Relaxed structures from a DFT study of these cases:
- an O vacancy with added 2 H near the interface of amorphous Al2O3 on amorphous InGaZn4O7
- an O vacancy near the interface of amorphous Al2O3 on amorphous InGaZn4O7

They can include metastable forms and reference structures, such as a clean host or a free molecule. Learned potentials proposed many of the starting structures, and made any amorphous part.

A periodic cell (Al52Ga11H2In11O154Zn44, charge +1, net moment 1 μB), relaxed in r2SCAN:
274
Lattice="11 0 0 0 11 0 0 0 25.5228" pbc="T T T"
Zn 3.649 4.393 0.027
H 0.223 2.524 0.103
O 5.603 3.853 0.101
O 8.589 7.706 0.169
Zn 2.235 6.969 0.377
Zn 5.134 8.597 0.362
Ga 6.623 0.446 0.548
Al 10.625 4.713 0.464
Zn 10.507 7.898 0.538
Zn 0.576 0.217 0.632
O 7.03 9.681 0.578
In 7.531 5.777 0.704
O 3.244 8.81 0.726
O 3.004 5.59 1.396
O 6.003 7.161 1.427
Zn 8.624 2.185 1.535
O 3.974 1.817 1.586
O 10.483 1.471 1.752
O 7.769 3.904 2.078
O 0.87 7.582 2.087
In 7.744 8.412 2.145
O 6.855 1.295 2.159
O 10.912 4.47 2.175
In 5.697 3.147 2.273
Zn 4.453 6.495 2.407
O 8.661 6.531 2.536
O 1.626 10.741 2.455
Zn 1.426 5.69 2.635
Zn 2.375 8.909 2.592
Ga 3.032 0.948 2.93
O 9.525 9.349 2.991
Zn 10.728 10.907 3.049
Zn 0.34 2.743 3.153
O 4.862 4.836 3.309
Zn 10.504 7.682 3.593
O 3.74 7.896 3.602
In 8.916 4.778 3.68
O 6.898 9.542 3.652
O 2.159 2.378 3.753
O 4.288 10.929 3.78
Zn 6.236 0.57 3.874
O 5.431 2.462 4.377
O 1.971 5.435 4.48
Zn 5.219 8.905 4.462
Ga 8.565 9.967 4.634
O 10.184 3.295 4.688
In 3.423 3.776 4.697
Zn 5.713 5.719 4.836
O 10.254 0.115 4.903
O 0.906 8.388 4.883
O 9.963 6.263 5.03
Zn 2.581 7.295 5.103
O 7.542 5.001 5.3
O 7.626 0.417 5.352
O 6.312 7.367 5.568
Zn 0.856 10.242 5.6
Zn 4.238 0.529 5.654
In 0.378 4.763 5.761
O 8.898 8.585 5.787
Zn 9.412 1.594 5.931
Ga 8.085 6.83 5.931
O 4.654 4.63 6.105
O 2.416 0.209 6.223
In 6.424 3.207 6.2
O 5.011 9.757 6.202
O 1.876 3.549 6.66
In 10.7 7.845 6.657
O 3.273 7.707 6.848
Zn 6.594 10.812 6.924
O 5.35 1.447 7.007
Zn 1.552 1.646 7.087
O 8.185 2.449 7.159
Zn 5.383 8.15 7.26
Zn 2.931 9.585 7.403
O 0.6 6.101 7.457
O 0.734 9.446 7.486
O 10.717 1.463 7.601
O 8.761 6.881 7.736
Zn 4.688 5.118 7.982
O 6.246 4.025 8.23
Zn 2.352 6.791 8.244
O 6.742 9.588 8.411
Ga 1.992 3.847 8.526
O 5.613 6.748 8.546
Zn 4.251 1.199 8.58
Zn 9.733 2.857 8.555
Zn 0.047 10.829 8.663
Zn 7.027 2.359 8.818
O 2.586 2.132 8.921
Zn 7.302 5.605 8.877
O 3.872 10.312 8.944
Zn 10.266 5.695 8.976
O 3.133 5.126 9.15
In 8.346 8.503 9.16
O 8.803 4.459 9.345
O 0.418 3.982 9.439
O 9.52 10.131 9.712
O 5.705 1.401 9.931
O 2.372 7.732 9.868
O 8.594 2.041 10.088
Zn 5.698 10.229 10.072
O 10.442 7.15 10.247
O 1.167 10.968 10.266
O 7.533 7.069 10.433
Zn 5.524 7.283 10.399
In 2.85 9.615 10.697
Ga 8.571 0.372 10.832
In 2.145 1.706 10.986
Ga 8.447 3.684 11.114
Ga 1.081 7.269 11.061
Zn 3.474 5.126 11.208
O 6.621 3.913 11.337
O 4.769 8.845 11.252
O 7.184 10.349 11.334
Ga 5.422 2.488 11.376
Zn 0.432 4.4 11.394
Zn 10.792 9.985 11.421
O 3.726 3.209 11.584
Zn 8.993 6.953 11.73
O 3.485 0.328 11.81
O 9.627 4.952 11.837
O 4.941 6.145 11.95
O 1.71 5.782 12.064
O 1.197 8.813 12.059
O 9.769 0.409 12.22
O 0.727 2.657 12.173
Zn 6.487 5.32 12.749
O 9.405 8.637 12.672
O 8.461 2.658 12.879
Zn 4.735 7.849 12.975
Zn 7.749 9.583 13.006
O 5.639 1.624 13.109
Ga 10.182 1.983 13.133
Al 4.118 0.558 13.408
O 8.014 6.235 13.606
Zn 0.022 8.6 13.706
Zn 9.694 5.31 13.786
O 3.018 7.547 13.888
Zn 4.271 3.303 13.963
Al 2.011 6.091 14.016
Ga 7.093 2.437 14.08
O 6.337 8.327 14.097
Zn 1.561 2.701 14.154
O 3.188 1.685 14.289
O 6.154 4.081 14.301
O 2.685 4.441 14.262
O 0.246 6.687 14.261
O 4.226 10.006 14.314
O 10.548 3.747 14.37
O 0.185 1.283 14.458
O 7.211 10.645 14.584
O 1.242 9.656 14.847
Al 7.583 7.332 14.944
Al 2.862 8.951 14.928
Al 5.783 9.779 15.217
Al 0.372 0.023 15.578
O 7.781 1.902 15.726
Al 8.14 0.201 15.937
O 9.023 7.846 15.866
O 9.716 10.432 15.95
Al 5.87 4.77 16.016
O 4.352 5.715 16.001
O 1.861 6.048 16.047
O 4.552 3.263 16.129
Al 10.729 3.771 16.089
Al 0.214 6.718 16.083
Al 2.967 4.427 16.157
O 6.868 6.362 16.221
O 1.457 3.284 16.336
O 5.293 0.187 16.537
O 10.081 5.427 16.539
O 3.192 8.466 16.584
O 6.35 8.935 16.672
O 7.355 4.149 16.951
Al 9.732 8.987 16.974
O 0.874 0.546 17.108
Al 4.774 1.802 17.076
O 0.332 8.216 17.083
O 9.809 2.845 17.208
Al 8.457 5.456 17.392
Al 3.465 6.53 17.356
Al 7.904 2.525 17.483
Al 1.544 2.023 17.611
O 7.739 0.074 17.701
Al 6.394 7.513 17.759
Al 1.932 8.717 17.818
O 3.095 4.728 17.947
Al 6.072 10.289 17.939
O 3.238 1.584 17.977
O 6.129 2.327 18.17
O 4.993 6.633 18.409
O 7.771 6.676 18.511
O 2.397 7.238 18.604
O 9.508 9.493 18.677
O 2.224 10.076 18.874
Al 10.108 3.138 19.017
O 9.158 4.651 18.998
O 8.739 1.96 19.121
O 0.959 2.916 19.059
O 6.029 8.87 19.057
Al 8.94 0.187 19.215
O 5.089 0.157 19.312
Al 3.332 0.388 19.287
Al 2.613 4.248 19.532
Al 5.747 3.095 19.687
O 6.448 4.701 19.958
O 1.167 5.324 20.024
Al 8.168 5.717 20.009
Al 5.208 5.952 20.02
O 3.962 3.069 20.119
Al 10.019 8.571 20.084
O 0.748 8.462 20.21
O 10.716 0.338 20.271
Al 2.022 7.018 20.305
O 9.335 7.057 20.44
Al 5.091 8.647 20.537
Al 1.211 10.198 20.46
O 3.616 5.546 20.613
O 7.794 10.834 20.556
Al 6.133 0.344 20.806
O 2.497 0.43 20.864
O 3.37 8.303 20.934
O 5.953 2.066 21.134
O 10.269 3.184 21.151
O 5.904 7.15 21.152
Al 0.66 4.385 21.37
O 5.368 9.985 21.634
Al 10.745 1.447 21.685
O 9.582 9.266 21.658
O 8.365 5.463 21.831
Al 4.323 2.6 21.855
O 2.232 3.778 21.999
O 1.879 6.625 22.101
Al 9.064 7.177 22.186
Al 8.416 10.485 22.234
Al 9.178 4.094 22.449
O 0.966 10.137 22.439
Al 3.338 5.315 22.491
O 9.267 1.123 22.566
Al 2.353 0.362 22.69
Al 3.049 8.019 22.697
O 3.986 1.166 22.849
O 4.792 4.056 22.809
O 1.059 1.729 22.882
O 10.821 4.826 22.902
O 6.882 0.301 23.029
O 7.705 7.89 22.979
O 4.271 6.78 23.137
Al 6.037 7.189 23.056
O 10.48 7.495 23.219
Al 10.613 9.306 23.335
O 7.772 3.349 23.354
O 3.37 9.74 23.393
Al 5.137 10.508 23.37
Al 7.951 1.598 23.636
Al 0.844 6.361 23.624
Al 1.65 3.301 23.742
Al 6.178 4.205 23.948
O 8.994 9.935 23.926
O 2.267 5.09 24.056
O 5.827 8.814 24.07
O 6.617 5.867 24.198
O 1.967 7.827 24.179
Al 7.741 8.839 24.554
O 2.956 2.78 24.789
Al 2.261 9.482 24.879
O 2.243 0.276 25.1
O 5.073 0.344 25.063
O 0.258 3.312 25.063
O 0.367 9.516 25.142
O 7.989 1.471 25.346
Al 3.64 1.338 25.428
O 0.287 6.176 25.376
H 9.04 4.753 25.494

A periodic cell (Al52Ga11H2In11O154Zn44, charge +1, net moment 1 μB), relaxed in r2SCAN:
274
Lattice="11 0 0 0 11 0 0 0 25.5228" pbc="T T T"
Al 3.601 1.326 0
Zn 3.689 4.42 0.012
O 5.773 3.989 0.149
O 8.547 7.694 0.127
Zn 0.545 1.301 0.203
H 8.958 4.581 0.205
Zn 5.027 8.681 0.291
Zn 2.224 6.979 0.399
Zn 10.509 7.897 0.435
Ga 6.569 0.401 0.513
Al 10.693 4.527 0.456
In 7.332 5.9 0.492
O 7.005 9.656 0.554
O 3.172 8.873 0.727
O 5.872 7.249 1.299
O 3.029 5.582 1.382
H 8.304 3.972 1.544
Zn 8.678 1.713 1.67
O 3.996 1.812 1.655
O 10.537 1.396 1.876
O 0.951 7.539 2.039
In 7.726 8.329 2.116
O 6.811 1.176 2.156
O 10.94 4.422 2.207
In 5.728 3.078 2.287
O 8.019 3.492 2.346
O 8.196 6.254 2.433
Zn 4.476 6.479 2.39
Zn 1.456 5.633 2.635
Zn 2.475 8.877 2.624
Zn 10.852 10.706 2.834
O 9.587 9.195 2.893
O 1.767 10.642 2.857
Ga 3.09 0.917 3.048
Zn 0.364 2.689 3.232
O 4.968 4.819 3.255
Zn 10.729 7.728 3.593
O 3.844 7.874 3.621
O 6.994 9.503 3.635
O 2.22 2.391 3.803
In 9.041 4.833 3.752
O 4.418 10.962 3.865
Zn 6.309 0.568 3.96
O 5.582 2.497 4.386
O 2.11 5.431 4.464
Zn 5.302 8.914 4.478
Ga 8.659 9.933 4.567
In 3.518 3.773 4.695
O 10.286 0.062 4.756
O 10.249 3.278 4.769
Zn 5.811 5.706 4.769
O 10.23 6.241 4.827
O 1.034 8.39 4.918
Zn 2.696 7.281 5.12
O 7.723 0.364 5.363
O 7.66 5.1 5.364
Zn 0.933 10.284 5.462
O 6.242 7.365 5.599
In 0.506 4.76 5.74
O 8.953 8.494 5.68
Zn 4.278 0.462 5.757
Zn 9.465 1.551 5.891
Ga 7.979 6.909 6.034
O 4.748 4.647 6.084
In 6.489 3.228 6.224
O 5.141 9.762 6.217
O 2.441 0.2 6.258
In 10.742 7.837 6.612
O 1.971 3.554 6.68
O 3.281 7.743 6.893
O 5.417 1.45 7.039
Zn 6.693 10.806 6.952
Zn 1.581 1.66 7.08
O 8.217 2.415 7.151
Zn 5.322 8.188 7.317
O 0.614 6.099 7.443
O 0.695 9.48 7.446
Zn 2.769 9.572 7.496
O 10.741 1.473 7.567
O 8.787 6.923 7.749
Zn 4.724 5.124 7.966
O 6.276 4.021 8.251
Zn 2.367 6.763 8.253
Zn 9.732 2.859 8.521
Ga 2.035 3.836 8.548
O 6.801 9.598 8.456
Zn 4.27 1.168 8.58
O 5.632 6.754 8.554
Zn 0.04 10.849 8.649
Zn 7.025 2.321 8.807
O 2.618 2.122 8.939
Zn 7.312 5.6 8.92
O 3.877 10.283 8.935
Zn 10.291 5.695 8.967
O 3.175 5.127 9.153
In 8.393 8.501 9.224
O 8.833 4.461 9.333
O 0.449 3.987 9.435
O 9.545 10.152 9.734
O 2.341 7.755 9.848
O 5.709 1.384 9.946
O 8.601 2.039 10.075
Zn 5.721 10.22 10.084
O 10.424 7.16 10.242
O 1.185 10.974 10.247
Zn 5.531 7.281 10.408
O 7.536 7.052 10.454
In 2.862 9.616 10.709
Ga 8.579 0.383 10.848
In 2.149 1.707 10.996
Ga 8.454 3.678 11.1
Ga 1.065 7.284 11.055
Zn 3.474 5.129 11.217
O 6.626 3.917 11.32
O 4.776 8.844 11.259
O 7.202 10.348 11.349
Ga 5.431 2.488 11.377
Zn 0.439 4.397 11.389
Zn 10.819 10.02 11.423
O 3.736 3.213 11.606
O 3.482 0.325 11.822
O 9.631 4.943 11.834
Zn 8.994 6.942 11.754
O 1.706 5.795 12.049
O 4.939 6.147 11.955
O 1.197 8.822 12.06
O 9.781 0.422 12.231
O 0.733 2.66 12.182
Zn 6.486 5.313 12.74
O 9.402 8.634 12.677
O 8.445 2.648 12.864
Zn 4.73 7.845 12.984
Zn 7.756 9.585 13.02
O 5.639 1.619 13.106
Ga 10.176 2 13.149
Al 4.122 0.554 13.417
O 8.007 6.229 13.602
Zn 0.017 8.604 13.702
Zn 9.683 5.298 13.782
Zn 4.256 3.312 13.935
O 3.004 7.547 13.882
Al 1.993 6.093 14.011
Ga 7.084 2.439 14.076
O 6.334 8.326 14.099
Zn 1.562 2.679 14.162
O 2.662 4.439 14.246
O 0.223 6.679 14.239
O 3.196 1.681 14.301
O 6.14 4.081 14.29
O 4.218 9.996 14.319
O 10.505 3.72 14.368
O 0.186 1.27 14.459
O 7.2 10.65 14.583
Al 7.575 7.324 14.94
Al 2.852 8.942 14.933
O 1.232 9.646 14.86
Al 5.78 9.776 15.218
Al 0.352 0.013 15.585
O 7.772 1.909 15.721
Al 8.126 0.207 15.937
O 9.027 7.821 15.857
O 9.694 10.42 15.944
Al 5.846 4.77 16.006
O 4.327 5.718 15.98
O 1.828 6.05 16.027
O 4.535 3.272 16.116
Al 10.702 3.758 16.085
Al 2.946 4.429 16.136
Al 0.173 6.715 16.062
O 6.844 6.361 16.211
O 1.435 3.282 16.315
O 5.276 0.185 16.529
O 10.055 5.413 16.525
O 3.171 8.44 16.588
O 6.368 8.944 16.672
O 7.333 4.147 16.945
Al 9.707 8.976 16.972
O 0.835 0.549 17.116
Al 4.754 1.806 17.056
O 0.305 8.203 17.08
O 9.795 2.833 17.215
Al 3.441 6.53 17.342
Al 8.433 5.453 17.384
Al 7.879 2.522 17.488
Al 1.518 2.027 17.593
O 7.717 0.101 17.699
Al 6.365 7.514 17.754
Al 1.901 8.683 17.818
O 3.212 1.582 17.942
O 3.063 4.734 17.923
Al 6.053 10.3 17.939
O 6.096 2.336 18.161
O 4.966 6.622 18.388
O 7.742 6.674 18.501
O 2.38 7.218 18.616
O 9.456 9.486 18.667
O 2.202 10.056 18.845
O 0.955 2.932 19.039
Al 10.091 3.136 19.024
O 9.136 4.649 18.992
O 5.954 8.874 19.041
O 8.707 1.974 19.13
Al 8.914 0.198 19.216
Al 3.299 0.381 19.243
O 5.056 0.171 19.301
Al 2.558 4.247 19.494
Al 5.701 3.111 19.672
O 6.408 4.717 19.954
O 1.136 5.307 20.047
Al 8.133 5.704 19.999
Al 5.16 5.962 20.007
O 3.914 3.096 20.091
Al 9.966 8.561 20.074
O 10.67 0.342 20.234
O 0.698 8.447 20.169
Al 1.985 7.01 20.321
O 9.275 7.055 20.439
Al 1.162 10.185 20.413
Al 5.005 8.676 20.52
O 7.74 10.845 20.54
O 3.571 5.565 20.62
O 2.437 0.448 20.799
Al 6.084 0.375 20.81
O 3.289 8.336 20.967
O 5.897 2.097 21.12
O 10.28 3.154 21.148
O 5.832 7.183 21.125
Al 0.664 4.358 21.4
O 9.538 9.273 21.637
O 5.293 10.011 21.619
Al 10.743 1.404 21.692
Al 4.244 2.63 21.833
O 8.344 5.43 21.819
O 2.236 3.748 22.038
O 1.825 6.622 22.124
Al 9.014 7.154 22.184
Al 8.365 10.485 22.207
Al 9.178 4.065 22.427
O 0.901 10.15 22.363
Al 3.301 5.338 22.504
Al 2.333 0.335 22.6
O 9.25 1.115 22.56
Al 2.96 8.05 22.741
O 3.951 1.153 22.783
O 4.766 4.059 22.814
O 1.064 1.686 22.907
O 10.795 4.809 22.902
O 6.828 0.339 23.005
Al 5.964 7.247 22.991
O 7.652 7.902 22.95
O 4.212 6.822 23.138
O 10.426 7.481 23.211
Al 10.56 9.309 23.322
Al 5.057 10.558 23.343
O 7.773 3.328 23.352
O 3.24 9.808 23.439
Al 7.948 1.574 23.651
Al 0.788 6.342 23.653
Al 1.655 3.287 23.806
Al 6.194 4.192 23.878
O 8.917 9.951 23.889
O 6.564 5.878 24.044
O 5.766 8.865 24.017
O 2.259 5.086 24.078
O 1.908 7.824 24.224
Al 7.688 8.857 24.524
O 3.061 2.782 24.783
O 0.257 9.512 25.049
Al 2.077 9.555 24.965
O 5.008 0.35 25.057
O 0.338 3.15 25.096
O 2.146 0.342 25.313
O 7.96 1.442 25.369
O 0.19 6.084 25.38

A periodic cell (Al52Ga11H2In11O154Zn44), relaxed in r2SCAN:
274
Lattice="11 0 0 0 11 0 0 0 25.5228" pbc="T T T"
Zn 0.564 1.029 0.101
Al 3.874 1.431 0.079
H 9.543 3.538 0.202
Zn 2.988 4.267 0.202
O 8.447 7.543 0.225
Zn 2.15 7.099 0.435
Zn 5.131 8.686 0.404
Ga 6.802 0.438 0.544
O 5.769 4.224 0.5
Al 10.961 4.21 0.551
In 7.294 5.656 0.627
O 7.079 9.648 0.579
O 3.24 8.876 0.797
Zn 10.208 7.128 0.962
Zn 8.768 2.406 1.293
O 2.918 5.668 1.445
O 6.008 7.203 1.487
O 10.566 1.551 1.81
O 4.053 1.928 1.769
O 7.001 1.388 2.112
O 0.892 7.561 2.092
O 7.887 4.072 2.163
In 7.783 8.399 2.155
O 0.07 4.405 2.314
In 5.808 3.222 2.375
Zn 4.456 6.471 2.385
O 9.069 6.703 2.645
Zn 2.416 8.906 2.664
Zn 1.434 5.739 2.759
Zn 10.79 10.898 2.779
O 9.569 9.418 2.932
Ga 3.125 0.945 3.049
O 1.746 10.678 3.028
Zn 0.41 2.654 3.282
O 4.867 4.892 3.405
O 3.822 7.895 3.634
In 9.09 4.826 3.704
Zn 10.531 7.781 3.67
O 6.989 9.559 3.655
Zn 6.4 0.625 3.829
O 4.489 10.98 3.82
O 2.256 2.386 3.893
O 5.601 2.505 4.421
Zn 5.291 8.969 4.448
O 2.036 5.463 4.576
Ga 8.707 10.03 4.583
O 10.354 0.173 4.794
O 10.276 3.314 4.796
In 3.484 3.822 4.75
Zn 5.769 5.775 4.883
O 0.991 8.367 4.888
Zn 2.683 7.303 5.136
O 10.046 6.231 5.166
O 7.622 5.047 5.273
Zn 1.046 10.318 5.3
O 7.731 0.424 5.361
O 6.411 7.399 5.608
Zn 4.372 0.548 5.691
O 9.037 8.585 5.684
In 0.452 4.783 5.846
Zn 9.509 1.587 5.918
Ga 8.186 6.857 5.945
O 2.523 0.243 6.195
In 6.538 3.256 6.203
O 4.727 4.645 6.151
O 5.099 9.767 6.217
O 1.941 3.564 6.704
In 10.802 7.912 6.671
O 3.341 7.733 6.879
Zn 6.698 10.799 6.91
O 5.465 1.465 7.054
Zn 1.61 1.64 7.057
O 8.267 2.455 7.157
Zn 5.443 8.169 7.276
O 0.824 9.527 7.425
Zn 2.92 9.611 7.399
O 0.67 6.152 7.507
O 10.786 1.5 7.598
O 8.834 6.958 7.753
Zn 4.749 5.098 8.029
O 6.327 4.035 8.238
Zn 2.44 6.79 8.265
O 6.808 9.591 8.415
Zn 9.766 2.873 8.55
Zn 4.299 1.185 8.579
Ga 2.046 3.833 8.565
O 5.649 6.752 8.558
Zn 0.104 10.85 8.631
Zn 7.045 2.326 8.787
O 2.636 2.117 8.925
Zn 7.348 5.632 8.893
O 3.91 10.302 8.937
Zn 10.303 5.732 8.976
O 3.183 5.121 9.173
In 8.399 8.522 9.224
O 8.852 4.483 9.334
O 0.452 3.996 9.43
O 9.571 10.171 9.685
O 5.743 1.389 9.943
O 2.38 7.746 9.873
O 8.608 2.053 10.071
Zn 5.727 10.219 10.061
O 10.439 7.183 10.255
O 1.209 10.982 10.251
O 7.552 7.065 10.444
Zn 5.545 7.282 10.411
In 2.879 9.62 10.695
Ga 8.593 0.383 10.819
In 2.176 1.707 10.998
Ga 8.448 3.689 11.097
Ga 1.083 7.292 11.061
Zn 3.476 5.117 11.249
O 6.625 3.922 11.318
O 4.794 8.846 11.256
O 7.236 10.307 11.297
Ga 5.445 2.481 11.381
Zn 0.429 4.405 11.386
Zn 10.829 10.035 11.415
O 3.744 3.197 11.556
O 3.518 0.322 11.808
O 9.624 4.952 11.83
Zn 8.996 6.951 11.759
O 4.946 6.147 11.948
O 1.702 5.789 12.035
O 1.203 8.838 12.047
O 9.789 0.442 12.196
O 0.743 2.669 12.156
O 9.391 8.661 12.641
Zn 6.478 5.308 12.752
O 8.447 2.652 12.864
Zn 4.72 7.84 12.985
Zn 7.729 9.575 13.017
O 5.665 1.609 13.104
Ga 10.185 2.014 13.135
Al 4.147 0.536 13.411
O 7.994 6.231 13.6
Zn 10.995 8.608 13.681
Zn 9.66 5.29 13.786
O 2.986 7.542 13.856
Zn 4.292 3.29 13.995
Al 1.977 6.085 13.999
Ga 7.104 2.434 14.097
Zn 1.585 2.679 14.139
O 6.316 8.298 14.106
O 2.712 4.447 14.194
O 0.188 6.684 14.183
O 3.217 1.672 14.276
O 10.512 3.719 14.347
O 6.157 4.077 14.301
O 4.212 9.977 14.31
O 0.217 1.246 14.395
O 7.183 10.604 14.595
O 1.216 9.631 14.827
Al 2.835 8.928 14.921
Al 7.558 7.308 14.958
Al 5.755 9.742 15.249
Al 0.341 0.004 15.544
O 7.76 1.871 15.739
O 9.032 7.833 15.808
O 1.778 6.018 15.937
O 9.687 10.428 15.936
Al 8.091 0.168 15.964
Al 5.853 4.765 16.031
O 4.335 5.73 15.979
Al 0.14 6.72 16.014
O 4.556 3.267 16.133
Al 10.729 3.776 16.069
Al 2.939 4.463 16.106
O 1.472 3.267 16.21
O 6.876 6.342 16.252
O 5.285 0.153 16.526
O 10.04 5.418 16.509
O 3.157 8.43 16.571
O 6.297 8.872 16.698
O 7.334 4.125 16.93
Al 9.705 8.97 16.945
O 0.301 8.191 17.04
O 0.871 0.538 17.05
Al 4.796 1.784 17.07
O 9.827 2.827 17.165
Al 8.435 5.415 17.427
Al 3.488 6.519 17.39
Al 1.585 2.011 17.484
Al 7.925 2.532 17.494
O 7.679 10.966 17.699
Al 6.389 7.473 17.826
Al 1.884 8.67 17.806
O 3.241 1.526 17.895
O 3.013 4.769 17.882
Al 6.009 10.239 17.966
O 6.13 2.306 18.178
O 5.002 6.542 18.416
O 7.776 6.634 18.578
O 2.4 7.231 18.612
O 9.419 9.388 18.642
O 2.139 10.046 18.835
O 1.05 2.966 18.863
O 8.761 1.864 19.024
Al 10.153 3.053 19.011
O 9.096 4.53 18.953
O 5.914 8.819 19.086
Al 8.871 0.103 19.218
Al 3.245 0.357 19.234
O 5.001 0.112 19.306
Al 2.452 4.22 19.435
Al 5.679 3.085 19.683
O 3.881 3.138 19.989
O 6.404 4.681 19.997
O 1.074 5.333 20.012
Al 9.914 8.396 20.011
Al 8.185 5.554 20.074
Al 5.142 5.919 20.067
O 0.646 8.402 20.123
O 10.575 0.216 20.297
Al 1.958 6.991 20.319
Al 1.1 10.124 20.425
O 9.454 6.808 20.472
O 7.682 10.845 20.533
O 3.487 5.644 20.585
Al 4.929 8.657 20.563
Al 6.026 0.345 20.836
O 2.353 0.447 20.781
O 10.456 3.03 20.845
O 3.195 8.385 20.982
O 5.778 2.056 21.114
O 5.753 7.172 21.19
Al 0.477 4.37 21.316
O 9.242 9.03 21.519
Al 10.618 1.463 21.635
O 5.224 9.989 21.657
Al 4.072 2.675 21.76
O 2.164 3.704 21.889
O 8.309 5.405 21.901
O 1.745 6.667 22.159
Al 9.024 7.235 22.173
Al 8.38 10.459 22.192
O 0.914 10.002 22.349
Al 3.229 5.39 22.448
O 9.132 1.139 22.517
Al 2.277 0.344 22.578
O 4.578 4.157 22.622
O 3.853 1.201 22.779
Al 2.802 8.126 22.764
O 0.942 1.65 22.93
O 6.808 0.25 22.988
O 0.032 4.631 23.004
Al 5.824 7.202 23.051
O 7.609 7.597 23.149
O 4.063 6.922 23.172
O 10.4 7.468 23.313
Al 7.683 4.84 23.361
Al 5.073 10.541 23.394
Al 1.367 3.425 23.534
O 3.237 9.855 23.501
Al 7.777 1.641 23.552
O 7.004 3.225 23.574
Al 10.706 9.274 23.567
Al 0.722 6.257 23.677
O 8.962 9.8 23.845
O 2.287 5.053 24.037
O 6.211 5.643 23.97
O 5.777 8.824 24.082
Al 5.387 3.953 24.23
O 1.74 7.959 24.306
Al 7.715 8.739 24.552
O 3.972 2.958 24.791
H 8.565 5.097 24.75
O 0.422 10.051 25.047
O 5.185 0.349 25.12
Al 2.211 9.721 25.059
O 8.127 1.388 25.242
O 1.085 3.078 25.309
O 0.204 5.846 25.445
O 2.441 0.471 25.5
